Relaxed structures: Pm-3m VIr3(100) on Pm-3m TaIr3(100)

1 cell of VIr3(100) on 1 of TaIr3(100), with [001] along [010]; the film is strained by +2.3% and +2.3% in the plane and −1.4% along its normal. The learned potential PET-MAD placed the film on the substrate, for up to three pairs of terminations. DFT then relaxed up to 6 Å on each side of the interface, with the rest of the substrate held and the rest of the film rigid, and the same atoms of each slab alone.

The interface (21 Ir, 3 Ta and 4 V atoms), relaxed in r2SCAN+rVV10:
28
Lattice="3.886 0 0 0 3.886 0 0 0 38.4" pbc="T T F"
Ir 1.945 1.939 6.934
Ta 0.005 3.884 6.939
Ir 0.002 1.939 8.817
Ir 1.945 3.885 8.817
Ir 1.942 1.942 10.778
Ta 0.001 3.885 10.825
Ir 0 1.942 12.729
Ir 1.943 3.885 12.729
Ta 0.001 0 14.698
Ir 1.943 1.943 14.672
Ir 1.943 0 16.639
Ir 0 1.943 16.639
V 0.003 0.002 18.506
Ir 1.943 1.942 18.491
Ir 1.943 0.001 20.358
Ir 0.001 1.944 20.358
Ir 1.942 1.946 22.225
V 0.004 3.885 22.244
Ir 1.943 0.002 24.079
Ir 0.001 1.942 24.079
V 0.001 0 25.952
Ir 1.944 1.944 25.951
Ir 1.943 0.001 27.787
Ir 0 1.943 27.788
Ir 1.94 1.94 29.695
V 0.014 0.004 29.796
Ir 0.002 1.947 31.445
Ir 1.954 3.884 31.444

The strained slab of Pm-3m VIr3(100) alone (12 Ir and 4 V atoms), relaxed in r2SCAN+rVV10:
16
Lattice="3.886 0 0 0 3.886 0 0 0 26.88" pbc="T T F"
V 0.002 0.005 7.089
Ir 1.945 1.947 7.054
Ir 1.945 0.004 8.808
Ir 0.002 1.947 8.809
Ir 1.944 1.948 10.727
V 0.004 0.004 10.752
Ir 1.944 0.005 12.563
Ir 0.002 1.946 12.562
V 0.002 0.003 14.436
Ir 1.945 1.947 14.435
Ir 1.944 0.005 16.271
Ir 0.001 1.947 16.272
Ir 1.941 1.944 18.179
V 0.015 0.008 18.28
Ir 1.955 0.002 19.927
Ir 0.003 1.95 19.929

The interface (21 Ir, 3 Ta and 4 V atoms), relaxed in r2SCAN+rVV10:
28
Lattice="3.886 0 0 0 3.886 0 0 0 38.4" pbc="T T F"
Ir 0.003 1.944 6.873
Ir 1.947 3.883 6.873
Ta 0.002 0.001 8.66
Ir 1.942 1.941 8.702
Ir 1.943 0 10.674
Ir 0 1.941 10.674
Ir 1.943 1.943 12.608
Ta 0 3.885 12.577
Ir 0 1.942 14.554
Ir 1.943 3.885 14.554
Ir 1.943 1.943 16.491
Ta 0 3.885 16.473
Ir 1.943 0 18.456
Ir 0 1.943 18.456
Ir 1.943 1.943 20.297
V 0 3.885 20.283
Ir 1.942 0 22.185
Ir 0 1.943 22.185
Ir 1.943 1.943 24.032
V 3.886 3.885 24.032
Ir 1.942 0.001 25.905
Ir 0 1.942 25.904
V 0.001 3.885 27.695
Ir 1.942 1.941 27.791
Ir 0.002 1.94 29.693
Ir 1.943 3.884 29.693
V 0 0.003 31.384
Ir 1.949 1.936 31.517

The strained slab of Pm-3m VIr3(100) alone (12 Ir and 4 V atoms), relaxed in r2SCAN+rVV10:
16
Lattice="3.886 0 0 0 3.886 0 0 0 26.88" pbc="T T F"
Ir 1.943 0.003 7.002
Ir 0 1.946 7.002
V 0 0.003 8.589
Ir 1.943 1.946 8.726
Ir 1.942 0.003 10.644
Ir 0 1.946 10.644
V 3.885 0.003 12.443
Ir 1.943 1.946 12.443
Ir 1.942 0.005 14.316
Ir 0 1.945 14.315
V 0.001 0.002 16.106
Ir 1.942 1.944 16.202
Ir 1.943 0.001 18.104
Ir 0.002 1.943 18.104
V 3.885 0.007 19.796
Ir 1.948 1.939 19.928

The interface (21 Ir, 3 Ta and 4 V atoms), relaxed in r2SCAN+rVV10:
28
Lattice="3.886 0 0 0 3.886 0 0 0 38.4" pbc="T T F"
Ir 0.003 1.944 6.902
Ir 1.947 3.883 6.902
Ta 0.002 0.001 8.688
Ir 1.942 1.941 8.73
Ir 1.943 0 10.703
Ir 0 1.941 10.702
Ir 1.944 1.942 12.64
Ta 0 3.885 12.597
Ir 0 1.942 14.591
Ir 1.943 3.885 14.588
Ir 1.942 1.942 16.548
Ta 0 3.885 16.467
Ir 1.946 3.886 18.5
V 0.005 1.942 18.654
Ir 1.946 1.942 20.375
Ir 0.003 3.886 20.375
Ir 1.944 0 22.26
V 0.009 1.941 22.329
Ir 1.946 1.943 24.123
Ir 0.004 3.883 24.123
V 0.003 1.941 25.996
Ir 1.947 3.885 25.996
Ir 1.946 1.942 27.831
Ir 0.003 3.885 27.832
Ir 1.942 3.882 29.74
V 0.017 1.945 29.84
Ir 0.005 0.002 31.489
Ir 1.957 1.94 31.488
